Relaxed point defects in Sc9Co4SiGa2 (P4/mmm)

Each is one defect in a periodic cell, named by the atoms that it adds and removes. Nearby atoms may have rearranged, and its site needn't be the most stable one. Unless it was free, the lattice is the bulk crystal's, which may come from another functional.

One Sc vacancy (Co32Ga16Sc71Si8, net moment 2.7 μB), relaxed in r2SCAN:
127
Lattice="0 9.0201 0 9.0201 0 0 0 0 -27.9304" pbc="T T T"
Sc 2.195 0 -25.957
Sc 6.825 0 -25.957
Sc 0 2.195 -25.957
Sc 0 6.825 -25.957
Sc 4.51 2.25 -25.842
Sc 2.25 4.51 -25.842
Sc 6.77 4.51 -25.842
Sc 4.51 6.77 -25.842
Co 4.51 0 -24.452
Co 0 4.51 -24.452
Co 0 0 -24.374
Co 4.51 4.51 -24.376
Co 2.24 2.24 -24.325
Co 6.78 2.24 -24.325
Co 2.24 6.78 -24.325
Co 6.78 6.78 -24.325
Sc 2.265 0 -22.852
Sc 6.755 0 -22.852
Sc 0 2.265 -22.852
Sc 0 6.755 -22.852
Sc 4.51 2.25 -22.811
Sc 2.25 4.51 -22.811
Sc 6.77 4.51 -22.811
Sc 4.51 6.77 -22.811
Ga 0 0 -21.056
Ga 4.51 0 -21.008
Ga 2.245 2.245 -21.02
Ga 6.775 2.245 -21.02
Ga 0 4.51 -21.008
Ga 4.51 4.51 -21.016
Ga 2.245 6.775 -21.02
Ga 6.775 6.775 -21.02
Sc 2.248 0 -19.21
Sc 6.773 0 -19.21
Sc 0 2.248 -19.21
Sc 4.51 2.256 -19.212
Sc 2.256 4.51 -19.212
Sc 6.764 4.51 -19.212
Sc 0 6.773 -19.21
Sc 4.51 6.764 -19.212
Co 2.255 2.255 -17.729
Co 6.765 2.255 -17.729
Co 2.255 6.765 -17.729
Co 6.765 6.765 -17.729
Co 0 0 -17.616
Co 4.51 0 -17.636
Co 0 4.51 -17.636
Co 4.51 4.51 -17.631
Sc 2.257 0 -16.139
Sc 6.764 0 -16.139
Sc 0 2.257 -16.139
Sc 4.51 2.255 -16.141
Sc 2.255 4.51 -16.141
Sc 6.765 4.51 -16.141
Sc 0 6.764 -16.139
Sc 4.51 6.765 -16.141
Sc 0 0 -13.965
Sc 4.51 0 -13.965
Si 2.255 2.255 -13.965
Si 6.765 2.255 -13.965
Sc 0 4.51 -13.965
Sc 4.51 4.51 -13.965
Si 2.255 6.765 -13.965
Si 6.765 6.765 -13.965
Sc 2.257 0 -11.791
Sc 6.764 0 -11.791
Sc 0 2.257 -11.791
Sc 4.51 2.255 -11.79
Sc 2.255 4.51 -11.79
Sc 6.765 4.51 -11.79
Sc 0 6.764 -11.791
Sc 4.51 6.765 -11.79
Co 0 0 -10.314
Co 4.51 0 -10.294
Co 0 4.51 -10.294
Co 4.51 4.51 -10.3
Co 2.255 2.255 -10.202
Co 6.765 2.255 -10.202
Co 2.255 6.765 -10.202
Co 6.765 6.765 -10.202
Sc 2.248 0 -8.72
Sc 6.773 0 -8.72
Sc 0 2.248 -8.72
Sc 4.51 2.256 -8.718
Sc 2.256 4.51 -8.718
Sc 6.764 4.51 -8.718
Sc 0 6.773 -8.72
Sc 4.51 6.764 -8.718
Ga 0 0 -6.875
Ga 4.51 0 -6.923
Ga 2.245 2.245 -6.91
Ga 6.775 2.245 -6.91
Ga 0 4.51 -6.923
Ga 4.51 4.51 -6.914
Ga 2.245 6.775 -6.91
Ga 6.775 6.775 -6.91
Sc 2.265 0 -5.079
Sc 6.755 0 -5.079
Sc 0 2.265 -5.079
Sc 4.51 2.25 -5.12
Sc 2.25 4.51 -5.12
Sc 6.77 4.51 -5.12
Sc 0 6.755 -5.079
Sc 4.51 6.77 -5.12
Co 0 0 -3.556
Co 2.24 2.24 -3.606
Co 6.78 2.24 -3.606
Co 4.51 4.51 -3.555
Co 2.24 6.78 -3.606
Co 6.78 6.78 -3.606
Co 4.51 0 -3.478
Co 0 4.51 -3.478
Sc 4.51 2.25 -2.088
Sc 2.25 4.51 -2.088
Sc 6.77 4.51 -2.088
Sc 4.51 6.77 -2.088
Sc 2.195 0 -1.973
Sc 6.825 0 -1.973
Sc 0 2.195 -1.973
Sc 0 6.825 -1.973
Sc 4.51 0 0
Si 2.353 2.353 0
Si 6.667 2.353 0
Sc 0 4.51 0
Sc 4.51 4.51 0
Si 2.353 6.667 0
Si 6.667 6.667 0
